Relaxed structures: P63/mmc Ti(0001) on Fm-3m CaF2(111)

7 cells of Ti(0001) on 4 of CaF2(111), with [1-540] along [10-1]; the film is strained by −1.0% and −1.0% in the plane and +0.7% along its normal. The learned potential PET-MAD placed the film on the substrate, for up to three pairs of terminations. DFT then relaxed up to 6 Å on each side of the interface, with the rest of the substrate held and the rest of the film rigid, and the same atoms of each slab alone.

The interface (Ca24F48Ti35), relaxed in r2SCAN+rVV10:
107
Lattice="7.6747 0 0 -3.8374 6.6465 0 0 0 43.2" pbc="T T F"
F 0.004 0.002 7.237
F 3.842 0.002 7.237
F -1.914 3.325 7.237
F 1.923 3.325 7.237
Ca 1.921 1.106 8.046
Ca 5.758 1.106 8.046
Ca 0.002 4.429 8.046
Ca 3.839 4.429 8.046
F 0.004 2.216 8.837
F 3.842 2.216 8.837
F -1.914 5.539 8.837
F 1.923 5.539 8.837
F 1.919 1.107 10.379
F 5.756 1.107 10.379
F 0 4.431 10.379
F 3.838 4.431 10.379
Ca -0.004 2.215 11.163
Ca 3.834 2.215 11.163
Ca -1.922 5.538 11.163
Ca 1.915 5.538 11.163
F 1.919 3.322 11.951
F 5.756 3.322 11.951
F 0 6.645 11.951
F 3.838 6.645 11.951
F 0 2.216 13.523
F 3.837 2.216 13.523
F -1.919 5.539 13.523
F 1.919 5.539 13.523
Ca 0 0 14.306
Ca 3.837 0 14.306
Ca -1.919 3.323 14.306
Ca 1.919 3.323 14.306
F 1.919 1.108 15.089
F 5.756 1.108 15.089
F 0 4.431 15.089
F 3.837 4.431 15.089
F 0 0 16.656
F 3.837 0 16.656
F -1.919 3.323 16.656
F 1.919 3.323 16.656
Ca 1.919 1.108 17.439
Ca 5.756 1.108 17.439
Ca 0 4.431 17.439
Ca 3.837 4.431 17.439
F 0 2.216 18.222
F 3.837 2.216 18.222
F -1.919 5.539 18.222
F 1.919 5.539 18.222
F 1.919 1.108 19.788
F 5.756 1.125 19.788
F -0.015 4.423 19.788
F 3.852 4.422 19.788
Ca 1.919 5.539 20.538
Ca -0.007 2.226 20.579
Ca 3.85 2.216 20.579
Ca -1.924 5.527 20.579
F 0.003 0.012 21.32
F 1.928 3.316 21.32
F -0.011 6.643 21.319
F -1.919 3.322 21.45
F 1.92 5.539 22.816
F 0.073 2.192 22.956
F 3.78 2.167 22.957
F -1.933 5.61 22.954
Ca 7.64 0.046 23.65
Ca -0.021 6.594 23.649
Ca 1.977 3.333 23.651
Ca -1.919 3.323 23.929
F 5.663 0.975 24.402
F 0.163 4.419 24.401
F 3.769 4.582 24.408
F 1.909 1.085 25.079
Ti 5.476 0.59 26.474
Ti 0.587 4.453 26.47
Ti 3.524 4.937 26.481
Ti 0.24 1.428 26.87
Ti 3.025 2.421 26.889
Ti -1.337 6.159 26.871
Ti -1.92 3.329 27.169
Ti 3.626 0.828 28.94
Ti 1.312 2.732 28.942
Ti 1.918 5.545 28.914
Ti -3.016 6.435 28.93
Ti 6.308 1.658 29.128
Ti 4.037 3.693 29.135
Ti -0.75 4.645 29.128
Ti 5.208 0.483 31.371
Ti 0.274 1.433 31.371
Ti 3.015 2.382 31.371
Ti -1.918 3.332 31.371
Ti 0.823 4.281 31.371
Ti 3.564 5.231 31.371
Ti -1.37 6.18 31.371
Ti 3.563 0.796 33.747
Ti 6.304 1.746 33.747
Ti 1.37 2.695 33.747
Ti 4.111 3.645 33.747
Ti -0.823 4.594 33.747
Ti 1.918 5.544 33.747
Ti -3.015 6.493 33.747
Ti 5.206 0.477 35.931
Ti 0.272 1.427 35.931
Ti 3.013 2.377 35.931
Ti -1.921 3.326 35.931
Ti 0.82 4.276 35.931
Ti 3.561 5.225 35.931
Ti -1.372 6.175 35.931

The strained slab of P63/mmc Ti(0001) alone (Ti35), relaxed in r2SCAN+rVV10:
35
Lattice="7.6747 0 0 -3.8374 6.6465 0 0 0 22.4" pbc="T T F"
Ti 3.023 2.381 6.65
Ti -1.909 3.331 6.65
Ti 5.217 0.483 6.653
Ti 0.283 1.433 6.651
Ti 0.831 4.28 6.651
Ti 3.571 5.23 6.651
Ti -1.362 6.181 6.651
Ti 3.572 0.801 8.82
Ti 6.315 1.751 8.82
Ti 1.381 2.699 8.82
Ti 4.121 3.648 8.819
Ti -0.814 4.598 8.82
Ti 1.927 5.547 8.821
Ti -3.007 6.497 8.82
Ti 5.218 0.483 11.2
Ti 0.284 1.432 11.2
Ti 3.025 2.382 11.2
Ti -1.908 3.331 11.2
Ti 0.833 4.281 11.2
Ti 3.574 5.23 11.2
Ti -1.36 6.18 11.2
Ti 3.573 0.796 13.576
Ti 6.314 1.745 13.576
Ti 1.38 2.695 13.576
Ti 4.121 3.644 13.576
Ti -0.813 4.594 13.576
Ti 1.928 5.543 13.576
Ti -3.005 6.493 13.576
Ti 5.216 0.477 15.76
Ti 0.282 1.427 15.76
Ti 3.023 2.376 15.76
Ti -1.911 3.325 15.76
Ti 0.83 4.275 15.76
Ti 3.571 5.224 15.76
Ti -1.362 6.174 15.76
